Relaxed point defects in W5Sr7O22 (P-1)

Each is one defect in a periodic cell, named by the atoms that it adds and removes. Nearby atoms may have rearranged, and its site needn't be the most stable one. Unless it was free, the lattice is the bulk crystal's, which may come from another functional.

N in place of one O atom (NO87Sr28W20, charge +1), loosely relaxed in r2SCAN:
136
Lattice="7.6909 7.0953 -0.0132 -7.7633 7.1198 -0.0059 3.5232 -1.0402 19.3312" pbc="T T T"
W 0.967 1.767 0.013
Sr -4.841 5.344 0.02
W -0.988 5.335 0.009
Sr 2.87 5.331 0.003
Sr 4.789 8.88 -0.015
W -1.012 12.44 0.005
O -2.431 4.298 0.23
O -2.467 11.418 0.243
O 6.391 6.948 0.661
O -1.372 6.952 0.676
O 0.453 11.813 0.83
O 0.463 4.712 0.855
O 3.237 7.475 1.442
O -4.512 7.512 1.482
O 0.581 8.865 1.729
O 0.62 1.746 1.773
O -4.328 4.526 2.427
O 3.388 4.527 2.399
O -2.536 9.384 2.475
O 5.184 9.359 2.542
O -1.454 12.042 2.944
O -1.448 4.908 3.039
W 4.869 3.876 3.168
Sr -0.964 7.434 3.193
Sr 6.767 7.443 3.222
W -4.836 7.519 3.245
W 2.893 7.455 3.198
Sr 0.975 11.024 3.217
W -2.887 3.866 3.262
Sr 0.967 3.892 3.254
O 1.45 6.426 3.468
O -6.265 6.471 3.538
O 2.58 2.026 3.914
O 2.535 9.082 3.853
O 4.356 6.841 4.035
O -3.372 6.902 4.067
O -0.586 9.551 4.624
O -0.632 2.449 4.787
O 4.597 3.8 4.941
O -3.22 3.815 5.025
O -0.466 6.657 5.667
O 7.275 6.699 5.655
O 1.384 4.432 5.804
O 1.569 11.624 5.837
O 2.464 7.054 6.229
Sr 4.878 5.924 6.341
O -5.296 7.216 6.299
Sr -2.895 6.057 6.43
W -0.959 9.598 6.378
W 1.008 6.046 6.482
Sr 2.894 9.513 6.456
W 1.002 13.212 6.452
W -0.922 2.482 6.554
Sr 3.061 2.677 6.573
O -2.41 8.636 6.875
O -1.078 11.268 6.974
O 5.41 8.507 7.09
O -1.303 4.108 7.17
O 0.444 8.913 7.229
O 0.569 1.988 7.411
N 3.99 4.578 8.108
O 8.482 6.001 8.233
O 0.718 5.989 8.261
O -3.345 5.97 8.759
O 2.955 9.655 8.808
O 4.085 3.361 8.998
Sr 6.299 4.765 9.568
Sr 0.867 8.51 9.642
Sr 2.417 11.807 9.625
Sr 0.65 1.099 9.727
Sr -1.279 5.076 9.678
Sr -3.053 8.157 9.707
Sr 4.551 8.23 9.709
Sr 2.258 4.719 9.84
O 0.356 3.336 10.507
O 6.466 7.036 10.485
O 0.337 10.648 10.476
O -1.022 7.281 10.604
O 2.666 7.108 11.028
O 2.628 0.234 11.079
O 3.002 11.358 12.014
O 2.985 4.229 12.147
O 4.687 9.071 12.138
O 4.647 1.891 12.261
O -1.861 4.623 12.431
O 5.826 4.554 12.449
W 2.428 7.103 12.827
Sr 0.52 10.818 12.813
W 2.487 0.095 12.872
W 4.426 3.536 12.93
Sr 0.527 3.63 12.889
Sr 6.25 7.095 12.873
Sr -1.416 7.185 12.93
W 4.416 10.694 12.856
O 0.99 6.086 13.087
O 8.724 6.176 13.056
O 1.951 8.734 13.372
O 2.035 1.683 13.561
O -3.808 6.533 13.637
O 3.904 6.556 13.679
O 6.623 9.34 14.281
O -1.067 9.403 14.289
O 4.039 10.694 14.608
O 4.119 3.588 14.694
O 6.823 6.3 15.237
O -0.902 6.297 15.263
O 0.909 11.218 15.437
O 0.938 4.084 15.46
O 9.737 6.75 15.809
O 1.993 6.76 15.813
Sr 2.513 2.18 16.142
W 0.565 5.712 16.106
Sr 4.424 5.744 16.134
W 8.291 5.722 16.092
Sr -3.307 5.751 16.122
W -1.39 9.335 16.062
Sr 2.465 9.289 16.098
W 6.332 9.292 16.06
O 4.945 1.159 16.286
O 4.888 8.263 16.301
O -1.711 3.805 16.772
O 6.018 3.811 16.795
O 7.785 8.626 16.868
O 0.059 8.667 16.873
O 2.889 4.333 17.583
O 2.853 11.429 17.577
O 7.95 5.709 17.847
O 0.225 5.708 17.862
O 3.038 1.351 18.497
O 2.985 8.479 18.468
O 4.808 6.232 18.647
O -2.898 6.234 18.652
O 5.924 1.765 19.088
O 5.899 8.88 19.06
Sr 0.574 7.851 19.303
W 4.447 7.859 19.306

N in place of one O atom (NO87Sr28W20, charge +3, atomic moments summing to 1.4 μB), loosely relaxed in r2SCAN:
136
Lattice="7.6909 7.0953 -0.0132 -7.7633 7.1198 -0.0059 3.5232 -1.0402 19.3312" pbc="T T T"
Sr -4.859 5.332 -0.004
W -1.005 5.356 -0.007
W 0.908 8.88 -0.009
W -1.036 12.457 -0.011
O -2.442 4.318 0.238
O -2.479 11.425 0.244
O -1.382 6.969 0.675
O 6.359 6.959 0.664
O 0.442 4.731 0.848
O 0.412 11.835 0.841
O -4.51 7.462 1.444
O 3.181 7.48 1.445
O 0.606 1.745 1.751
O 0.56 8.845 1.752
O -4.362 4.548 2.444
O 3.363 4.534 2.42
O -2.58 9.384 2.498
O 5.148 9.37 2.546
O -1.513 12.036 3.028
O -1.485 4.912 3.083
Sr 0.915 3.9 3.181
W 4.817 3.862 3.207
Sr -1 7.437 3.183
Sr 6.752 7.444 3.153
W -4.87 7.46 3.19
W 2.853 7.469 3.198
Sr 0.915 10.997 3.187
W -2.928 3.87 3.272
O -6.301 6.427 3.508
O 1.436 6.422 3.541
O 2.51 1.98 3.835
O 2.48 9.085 3.868
O 4.339 6.889 4.032
O -3.414 6.913 4.075
O -0.715 9.583 4.695
O -0.634 2.421 4.785
O -3.266 3.797 5.041
O 4.497 3.796 4.996
O -0.484 6.643 5.673
O 7.24 6.688 5.666
O 1.437 4.402 5.826
O 1.383 11.533 5.864
Sr 2.867 2.375 6.229
Sr 4.891 5.999 6.203
O 2.485 7.016 6.316
O -5.296 7.064 6.262
Sr -2.871 5.985 6.395
Sr 2.839 9.502 6.444
W -1.083 9.644 6.441
W -0.948 2.403 6.541
W 0.999 6.018 6.452
W 0.942 13.151 6.467
O -2.518 8.655 6.95
O 5.369 8.434 7.064
O -1.298 11.298 7.111
O -1.304 4.021 7.187
O 0.325 8.969 7.282
O 0.557 1.881 7.373
O 0.73 5.908 8.225
O 0.71 13.093 8.255
N 4.067 4.584 8.497
O 3.645 3.407 8.649
O -3.302 5.953 8.736
O 2.974 9.681 8.792
Sr 2.487 11.832 9.648
Sr 0.739 1.169 9.744
Sr 6.576 4.919 9.716
Sr -1.305 5.01 9.671
Sr -2.965 8.058 9.675
Sr 0.918 8.563 9.652
Sr 4.637 8.412 9.785
Sr 2.02 4.941 10.091
O 0.386 3.376 10.549
O 6.542 7.145 10.5
O -0.944 7.21 10.54
O 0.441 10.675 10.532
O 2.712 0.225 11.035
O 2.764 7.208 11.027
O 3.077 11.371 12.021
O 3.124 4.166 12.07
O 4.773 1.888 12.164
O 4.708 9.071 12.201
O -1.796 4.619 12.442
O 5.92 4.573 12.405
W 2.554 0.09 12.837
W 2.512 7.158 12.835
W 4.552 3.509 12.903
Sr 6.317 7.132 12.926
Sr -1.337 7.177 12.913
W 4.473 10.712 12.897
Sr 0.602 10.832 12.896
Sr 0.57 3.617 12.977
O 1.103 6.073 12.96
O 8.783 6.184 13.015
O 1.98 8.75 13.429
O 2.104 1.679 13.513
O -3.744 6.546 13.616
O 3.969 6.56 13.667
O -1.09 9.436 14.239
O 6.633 9.36 14.287
O 4.166 3.575 14.649
O 4.063 10.73 14.635
O -0.853 6.28 15.218
O 6.86 6.301 15.241
O 0.92 11.213 15.448
O 0.968 4.082 15.458
O 9.759 6.749 15.804
O 2.018 6.76 15.767
W -1.382 9.354 16.03
Sr 2.54 2.179 16.137
W 0.597 5.714 16.101
Sr 4.443 5.744 16.136
W 8.32 5.721 16.108
Sr -3.282 5.767 16.129
Sr 2.489 9.296 16.125
W 6.342 9.298 16.074
O 4.967 1.169 16.27
O 4.903 8.264 16.3
O -1.703 3.808 16.786
O 6.024 3.816 16.788
O 0.062 8.67 16.829
O 7.795 8.634 16.876
O 2.871 4.35 17.565
O 2.846 11.444 17.565
O 0.235 5.726 17.851
O 7.965 5.711 17.86
O 3.03 1.369 18.48
O 2.98 8.471 18.478
O -2.911 6.242 18.639
O 4.797 6.222 18.646
O 5.921 1.77 19.087
O 5.874 8.871 19.08
W 4.48 0.737 19.322
Sr 6.387 4.29 19.318
Sr 0.564 7.862 19.286
Sr 8.297 7.854 19.309

N in place of one O atom (NO87Sr28W20, atomic moments summing to 0.6 μB), relaxed in r2SCAN:
136
Lattice="7.6909 7.0953 -0.0132 -7.7633 7.1198 -0.0059 3.5232 -1.0402 19.3312" pbc="T T T"
Sr -4.848 5.339 0.007
W -0.988 5.329 -0.005
Sr 2.876 5.326 -0.005
W -1.024 12.436 -0.009
O -2.439 4.302 0.216
O -2.474 11.408 0.213
O -1.359 6.947 0.667
O 6.367 6.937 0.664
O 0.466 4.697 0.836
O 0.431 11.809 0.832
O 3.205 7.47 1.427
O -4.504 7.47 1.45
O 0.597 1.742 1.736
O 0.56 8.844 1.73
O -4.341 4.512 2.425
O 3.381 4.495 2.406
O 5.156 9.347 2.498
O -2.564 9.355 2.496
O -1.459 4.893 2.995
O -1.497 12.001 2.985
W -2.891 3.848 3.24
W 4.832 3.834 3.22
Sr 0.971 3.874 3.214
W -4.851 7.445 3.206
Sr -0.988 7.42 3.197
W 2.862 7.443 3.184
Sr 6.749 7.417 3.181
Sr 0.932 10.982 3.21
O 1.42 6.402 3.44
O -6.298 6.409 3.455
O 2.544 1.954 3.85
O 2.507 9.069 3.837
O -3.38 6.845 4.034
O 4.341 6.836 3.988
O -0.633 2.47 4.641
O -0.668 9.56 4.646
O -3.205 3.782 5.011
O 4.514 3.764 4.988
O -0.503 6.611 5.625
O 7.234 6.594 5.591
O 1.447 4.4 5.803
O 1.434 11.508 5.792
O 2.425 7.045 6.11
O -5.303 7.062 6.133
Sr 4.87 5.991 6.309
W -1.005 2.491 6.402
Sr -2.883 6 6.416
W 0.996 6.021 6.419
W -1.032 9.59 6.408
W 0.959 13.126 6.4
Sr 2.891 2.385 6.496
Sr 2.861 9.48 6.478
O 5.276 8.557 6.818
O -2.448 8.576 6.865
O -1.24 4.117 7.106
O -1.258 11.229 7.077
O 0.402 1.798 7.232
O 0.383 8.907 7.237
O 0.819 5.966 8.201
O 0.768 13.067 8.179
N 4.392 5.82 8.722
O -3.306 5.892 8.716
O 2.976 2.443 8.821
O 2.997 9.614 8.804
Sr 0.924 1.353 9.653
Sr 2.457 4.574 9.685
Sr -1.178 5.098 9.654
Sr 6.553 5.069 9.669
Sr -3.117 8.082 9.666
Sr 4.658 8.129 9.716
Sr 0.912 8.511 9.657
Sr 2.498 11.771 9.651
O 0.398 3.499 10.527
O 0.412 10.669 10.507
O -0.972 7.287 10.598
O 6.757 7.251 10.62
O 2.674 0.089 11.136
O 2.64 7.243 11.129
O 3.053 4.264 12.091
O 3.035 11.378 12.071
O 4.725 1.964 12.212
O 4.705 9.08 12.22
O -1.829 4.641 12.473
O 5.897 4.612 12.47
Sr 0.585 3.686 12.847
Sr 0.559 10.798 12.838
W 2.495 0.04 12.915
W 4.482 3.591 12.905
Sr -1.393 7.197 12.899
W 2.456 7.157 12.905
Sr 6.333 7.17 12.909
W 4.454 10.709 12.905
O 1.023 6.13 13.181
O 8.756 6.109 13.196
O 2.03 1.663 13.518
O 1.998 8.778 13.524
O -3.766 6.579 13.701
O 3.959 6.564 13.691
O -1.058 9.403 14.304
O 6.664 9.396 14.307
O 4.125 3.601 14.668
O 4.087 10.725 14.665
O -0.891 6.345 15.282
O 6.837 6.332 15.285
O 0.946 4.114 15.469
O 0.911 11.22 15.462
O 2.031 6.779 15.842
O 9.759 6.767 15.851
Sr 2.522 2.195 16.1
W 0.583 5.745 16.102
W 8.311 5.731 16.104
Sr -3.283 5.769 16.119
Sr 4.442 5.753 16.108
W -1.377 9.338 16.073
Sr 2.486 9.304 16.094
W 6.348 9.326 16.076
O 4.951 1.176 16.322
O 4.912 8.283 16.312
O -1.702 3.829 16.812
O 6.027 3.818 16.799
O 0.073 8.675 16.89
O 7.8 8.662 16.888
O 2.899 4.331 17.576
O 2.863 11.438 17.571
O 0.239 5.72 17.86
O 7.966 5.706 17.86
O 3.027 1.368 18.475
O 2.99 8.476 18.472
O -2.909 6.241 18.646
O 4.812 6.226 18.636
O 5.933 1.769 19.093
O 5.893 8.875 19.083
W 4.482 0.742 19.316
Sr 0.579 7.848 19.303
W 4.445 7.845 19.309
Sr 8.307 7.84 19.298

N in place of one O atom (NO87Sr28W20, charge +2, atomic moments summing to 0.7 μB), loosely relaxed in r2SCAN:
136
Lattice="7.6909 7.0953 -0.0132 -7.7633 7.1198 -0.0059 3.5232 -1.0402 19.3312" pbc="T T T"
W 0.966 1.772 0.007
Sr -4.845 5.344 0.013
W -0.994 5.346 0.006
Sr 2.868 5.333 -0.007
W -1.019 12.449 0.004
O -2.433 4.308 0.241
O -2.469 11.423 0.257
O -1.377 6.962 0.677
O 6.383 6.957 0.665
O 0.443 11.827 0.837
O 0.457 4.726 0.857
O 3.215 7.48 1.449
O -4.518 7.504 1.482
O 0.577 8.862 1.741
O 0.626 1.749 1.771
O -4.341 4.538 2.436
O 3.377 4.54 2.402
O -2.55 9.39 2.479
O 5.17 9.368 2.547
O -1.469 12.05 2.966
O -1.461 4.916 3.062
Sr 0.948 3.898 3.222
W 4.855 3.881 3.166
Sr -0.977 7.445 3.19
W -4.85 7.509 3.24
W 2.881 7.465 3.203
Sr 6.765 7.451 3.194
Sr 0.956 11.02 3.207
W -2.901 3.873 3.268
O 1.449 6.43 3.514
O -6.274 6.461 3.55
O 2.556 2.018 3.915
O 2.513 9.085 3.867
O 4.353 6.869 4.043
O -3.385 6.913 4.075
O -0.63 9.58 4.659
O -0.633 2.441 4.787
O 4.567 3.808 4.945
O -3.239 3.811 5.034
O -0.474 6.672 5.677
O 7.255 6.692 5.663
O 1.392 4.428 5.809
O 1.49 11.595 5.867
Sr 4.883 5.95 6.272
O 2.485 7.029 6.289
O -5.293 7.17 6.296
Sr 2.985 2.555 6.422
Sr -2.887 6.026 6.417
W -1.01 9.613 6.408
W -0.933 2.455 6.548
W 1 6.041 6.468
Sr 2.87 9.509 6.455
W 0.977 13.201 6.463
O -2.446 8.625 6.887
O 5.394 8.482 7.08
O -1.205 11.268 7.058
O -1.3 4.078 7.178
O 0.398 8.937 7.255
O 0.564 1.95 7.396
N 3.968 4.465 8.105
O 0.747 5.942 8.249
O 8.463 5.997 8.247
O -3.328 5.951 8.753
O 2.954 9.662 8.807
O 4.056 3.349 8.899
Sr 6.391 4.819 9.646
Sr 2.435 11.816 9.632
Sr 0.679 1.118 9.734
Sr -1.279 5.058 9.68
Sr -3.031 8.105 9.69
Sr 4.58 8.307 9.743
Sr 0.883 8.532 9.653
Sr 2.205 4.781 9.921
O 0.415 3.371 10.509
O 6.487 7.072 10.49
O 0.363 10.666 10.494
O -1 7.262 10.575
O 2.702 7.112 11.011
O 2.653 0.231 11.058
O 3.027 11.356 12.01
O 3.027 4.212 12.125
O 4.679 1.89 12.224
O 4.698 9.069 12.153
O -1.837 4.616 12.423
O 5.854 4.556 12.422
W 2.455 7.11 12.818
Sr 0.552 10.823 12.848
W 2.508 0.094 12.856
W 4.466 3.525 12.921
Sr 0.543 3.626 12.927
Sr 6.27 7.108 12.9
Sr -1.393 7.182 12.923
W 4.436 10.698 12.866
O 1.021 6.081 13.043
O 8.741 6.18 13.036
O 1.964 8.733 13.363
O 2.058 1.682 13.543
O -3.79 6.532 13.622
O 3.922 6.551 13.669
O 6.625 9.344 14.281
O -1.078 9.411 14.269
O 4.047 10.704 14.611
O 4.136 3.583 14.678
O -0.889 6.291 15.244
O 6.835 6.296 15.237
O 0.916 11.216 15.437
O 0.95 4.086 15.455
O 9.742 6.75 15.804
O 1.999 6.764 15.789
W -1.388 9.338 16.049
Sr 2.521 2.18 16.144
W 0.574 5.716 16.1
Sr 4.428 5.744 16.138
W 8.301 5.72 16.097
Sr -3.3 5.756 16.126
Sr 2.475 9.291 16.11
W 6.334 9.293 16.065
O 4.951 1.161 16.281
O 4.892 8.262 16.302
O -1.711 3.805 16.775
O 6.021 3.811 16.789
O 7.787 8.629 16.872
O 0.06 8.666 16.856
O 2.882 4.339 17.58
O 2.848 11.435 17.577
O 0.229 5.715 17.854
O 7.957 5.708 17.851
O 3.037 1.359 18.497
O 2.983 8.48 18.474
O -2.9 6.238 18.649
O 4.805 6.232 18.649
O 5.924 1.77 19.084
O 5.89 8.88 19.067
Sr 8.306 7.847 19.314
Sr 0.57 7.855 19.294
W 4.442 7.856 19.314

N in place of one O atom (NO175Sr56W40, charge -1), relaxed in r2SCAN:
272
Lattice="15.4542 -0.0245 -0.0073 -7.6548 -14.2029 0.0227 -3.5232 1.0402 -19.3312" pbc="T T T"
W 3.286 -7.86 -19.318
Sr -8.303 -7.832 -19.3
W -4.439 -7.846 -19.314
Sr -0.575 -7.846 -19.307
W 3.251 -0.75 -19.326
Sr 7.117 -0.752 -19.323
W -4.476 -0.737 -19.324
Sr -0.61 -0.738 -19.317
O -5.89 -8.874 -19.1
O 1.834 -8.888 -19.099
O 1.8 -1.778 -19.108
O 9.528 -1.789 -19.114
O 2.879 0.87 -18.66
O 10.608 0.858 -18.663
O -4.808 -6.226 -18.644
O 2.915 -6.241 -18.647
O -2.984 -8.477 -18.475
O 4.738 -8.492 -18.478
O -3.022 -1.366 -18.483
O 4.705 -1.377 -18.484
O -7.928 -12.811 -17.853
O -0.197 -12.825 -17.862
O -0.233 -5.715 -17.87
O 7.486 -5.722 -17.883
O -2.857 -11.438 -17.577
O 4.866 -11.447 -17.578
O -2.897 -4.327 -17.583
O 4.824 -4.336 -17.589
O -7.799 -8.672 -16.901
O -0.07 -8.68 -16.9
O -0.105 -1.568 -16.907
O 7.62 -1.575 -16.917
O -5.985 -10.932 -16.809
O 1.739 -10.94 -16.807
O 1.703 -3.829 -16.81
O 9.432 -3.835 -16.821
O -4.907 -8.287 -16.325
O 2.813 -8.298 -16.325
O 2.778 -1.189 -16.329
O 10.505 -1.193 -16.339
Sr -4.406 -12.864 -16.107
W -0.544 -12.853 -16.104
Sr 3.324 -12.871 -16.106
W -8.273 -12.837 -16.094
W -6.344 -9.331 -16.086
Sr -2.486 -9.301 -16.088
W 1.379 -9.342 -16.082
Sr 5.244 -9.313 -16.087
Sr -4.449 -5.754 -16.1
Sr 3.288 -5.769 -16.111
W 7.134 -5.752 -16.124
W -0.58 -5.742 -16.112
Sr -2.519 -2.19 -16.101
W 1.342 -2.231 -16.086
Sr 5.207 -2.209 -16.101
W 9.07 -2.237 -16.098
O -2.027 -6.778 -15.872
O 5.685 -6.794 -15.899
O -2.066 0.33 -15.87
O 5.663 0.315 -15.878
O -8.641 -11.211 -15.456
O -0.908 -11.223 -15.47
O -0.945 -4.11 -15.477
O 6.779 -4.116 -15.492
O 8.611 -6.355 -15.322
O 0.893 -6.346 -15.293
O 0.854 0.763 -15.296
O 8.584 0.753 -15.305
O -4.07 -10.74 -14.683
O 3.626 -10.731 -14.669
O -4.116 -3.588 -14.689
O 3.594 -3.618 -14.672
O -6.658 -9.412 -14.324
O 1.058 -9.408 -14.315
O 1.019 -2.292 -14.318
O 8.745 -2.299 -14.333
O -3.933 -6.56 -13.71
O 3.752 -6.595 -13.712
O 3.731 0.514 -13.717
O 11.457 0.516 -13.721
O -1.965 -8.773 -13.523
O 5.705 -8.798 -13.527
O -2.028 -1.658 -13.516
O 5.695 -1.686 -13.522
O 6.661 -6.125 -13.266
O -8.723 -13.212 -13.176
O -0.988 -13.247 -13.19
O -1.018 -6.125 -13.204
W -4.425 -10.72 -12.915
W 3.266 -10.722 -12.904
Sr -6.333 -7.188 -12.891
W -2.447 -7.157 -12.905
Sr 1.39 -7.199 -12.901
W 5.261 -7.168 -12.914
W -4.478 -3.575 -12.923
W 3.232 -3.609 -12.908
Sr 1.354 -0.071 -12.904
W 5.232 -0.064 -12.916
Sr 9.082 -0.103 -12.916
W -2.497 -0.036 -12.91
Sr -8.276 -10.752 -12.793
Sr -0.559 -10.807 -12.833
Sr -0.601 -3.693 -12.838
Sr 7.142 -3.725 -12.837
O 1.854 -11.75 -12.463
O 1.82 -4.636 -12.466
O 9.561 -4.614 -12.516
O -5.857 -11.715 -12.449
O -4.617 -9.083 -12.262
O 3.015 -9.101 -12.207
O 2.988 -1.982 -12.218
O 10.73 -1.973 -12.233
O -3.009 -11.413 -12.088
O 4.679 -11.406 -12.079
O -3.068 -4.269 -12.089
O 4.65 -4.287 -12.086
O -2.607 -7.206 -11.124
O 5.058 -7.209 -11.137
O 5.05 -0.125 -11.138
O 12.773 -0.129 -11.139
O 0.973 -7.282 -10.6
N 8.686 -7.327 -10.607
O 0.945 -0.179 -10.607
O 8.66 -0.182 -10.62
O 7.236 -10.777 -10.489
O -0.421 -10.667 -10.513
O -0.446 -3.548 -10.517
O 7.265 -3.546 -10.529
Sr 1.209 -12.2 -9.651
Sr -2.501 -11.777 -9.656
Sr 6.829 -8.552 -9.677
Sr -0.913 -8.518 -9.654
Sr 3.11 -8.09 -9.67
Sr -4.622 -8.043 -9.661
Sr 1.18 -5.094 -9.656
Sr 8.905 -5.136 -9.667
Sr -2.54 -4.655 -9.667
Sr 5.216 -4.694 -9.674
Sr -0.943 -1.396 -9.665
Sr 6.784 -1.421 -9.67
Sr 3.073 -0.99 -9.67
Sr 10.783 -1.02 -9.681
Sr -6.52 -12.182 -9.641
Sr 5.19 -11.806 -9.647
O 4.677 -9.665 -8.786
O -2.974 -9.644 -8.788
O -3.014 -2.495 -8.814
O 4.703 -2.533 -8.811
O -4.378 -13.009 -8.698
O 3.313 -13.047 -8.699
O 3.307 -5.899 -8.713
O -4.371 -5.85 -8.67
O -8.502 -13.067 -8.171
O -0.767 -13.068 -8.181
O -0.803 -5.957 -8.191
O 6.896 -5.923 -8.142
O -0.378 -8.889 -7.228
O 7.33 -8.911 -7.212
O -0.412 -1.785 -7.241
O 7.31 -1.793 -7.238
O -6.45 -11.194 -7.088
O 1.286 -11.198 -7.099
O 1.25 -4.091 -7.109
O 8.971 -4.099 -7.087
O 10.147 -1.455 -6.856
O 2.419 -1.442 -6.859
O -5.276 -8.541 -6.824
O 2.45 -8.542 -6.843
Sr -2.858 -9.478 -6.481
Sr 4.876 -9.487 -6.483
Sr 4.843 -2.387 -6.493
Sr 12.562 -2.404 -6.504
Sr -4.806 -13.082 -6.408
W -0.951 -13.125 -6.403
Sr 2.923 -13.1 -6.407
W 6.773 -13.146 -6.401
W 1.041 -9.572 -6.407
W 8.76 -9.587 -6.41
W -0.989 -6.017 -6.413
Sr 2.887 -5.986 -6.419
W 6.722 -6.018 -6.376
Sr 10.6 -6.005 -6.422
W 1.006 -2.466 -6.417
W 8.73 -2.473 -6.41
O -2.417 -7.043 -6.113
O 5.285 -7.049 -6.1
O 12.996 0.032 -6.132
O 5.271 0.054 -6.133
O -1.414 -11.504 -5.796
O 6.305 -11.524 -5.797
O -1.448 -4.393 -5.804
O 6.264 -4.393 -5.758
O -7.178 -13.702 -5.597
O 0.549 -13.704 -5.602
O 0.512 -6.596 -5.613
O 8.234 -6.607 -5.599
O -4.464 -10.882 -4.991
O 3.259 -10.887 -4.997
O 3.219 -3.777 -5.006
O 10.953 -3.791 -5.005
O 0.644 -2.457 -4.654
O 0.68 -9.564 -4.643
O 8.41 -9.586 -4.642
O 8.372 -2.461 -4.645
O -4.304 -13.937 -4.019
O 3.425 -13.949 -4.019
O -4.336 -6.829 -4.02
O 3.381 -6.837 -4.022
O 5.189 -1.961 -3.852
O 12.92 -1.976 -3.859
O -2.499 -9.06 -3.838
O 5.223 -9.072 -3.84
O -1.382 -13.5 -3.444
O 6.346 -13.514 -3.447
O -1.416 -6.392 -3.449
O 6.306 -6.405 -3.447
Sr -0.927 -10.977 -3.215
W 2.937 -10.953 -3.23
Sr 6.802 -10.989 -3.221
W -4.79 -10.944 -3.225
W -2.863 -7.43 -3.202
Sr 0.992 -7.418 -3.202
W 4.857 -7.44 -3.207
Sr 8.722 -7.434 -3.21
Sr -0.963 -3.871 -3.225
Sr 6.767 -3.879 -3.222
W 10.629 -3.858 -3.239
W 2.899 -3.845 -3.239
Sr 0.958 -0.311 -3.211
W 4.824 -0.331 -3.218
Sr 8.686 -0.322 -3.214
W 12.553 -0.347 -3.222
O -6.225 -11.988 -2.986
O 1.502 -11.997 -2.992
O 1.464 -4.887 -3
O 9.194 -4.901 -3
O 2.575 -9.356 -2.507
O -5.148 -9.345 -2.501
O 10.27 -2.258 -2.517
O 2.539 -2.246 -2.515
O -3.34 -11.607 -2.408
O 4.387 -11.617 -2.414
O 4.349 -4.506 -2.42
O 12.08 -4.519 -2.421
O 7.175 -8.859 -1.738
O -0.549 -8.844 -1.733
O -0.586 -1.737 -1.744
O 7.14 -1.747 -1.746
O 4.477 -0.359 -1.461
O 12.207 -0.373 -1.465
O -3.21 -7.458 -1.444
O 4.511 -7.469 -1.45
O -0.424 -11.807 -0.837
O 7.302 -11.82 -0.84
O -0.46 -4.697 -0.844
O 7.265 -4.708 -0.847
O 1.402 -14.054 -0.664
O -6.327 -14.042 -0.658
O 9.087 -6.959 -0.678
O 1.365 -6.946 -0.672
O -5.249 -11.394 -0.211
O 2.481 -11.406 -0.216
O 2.443 -4.297 -0.222
O 10.169 -4.309 -0.227
Sr -2.839 -12.431 0.006
W 1.03 -12.434 0.005
Sr 4.891 -12.445 -0.001
W 8.756 -12.447 0.004
Sr -2.874 -5.327 -0.002
W 0.993 -5.326 -0.001
Sr 4.855 -5.339 -0.007
W 8.719 -5.339 -0.006
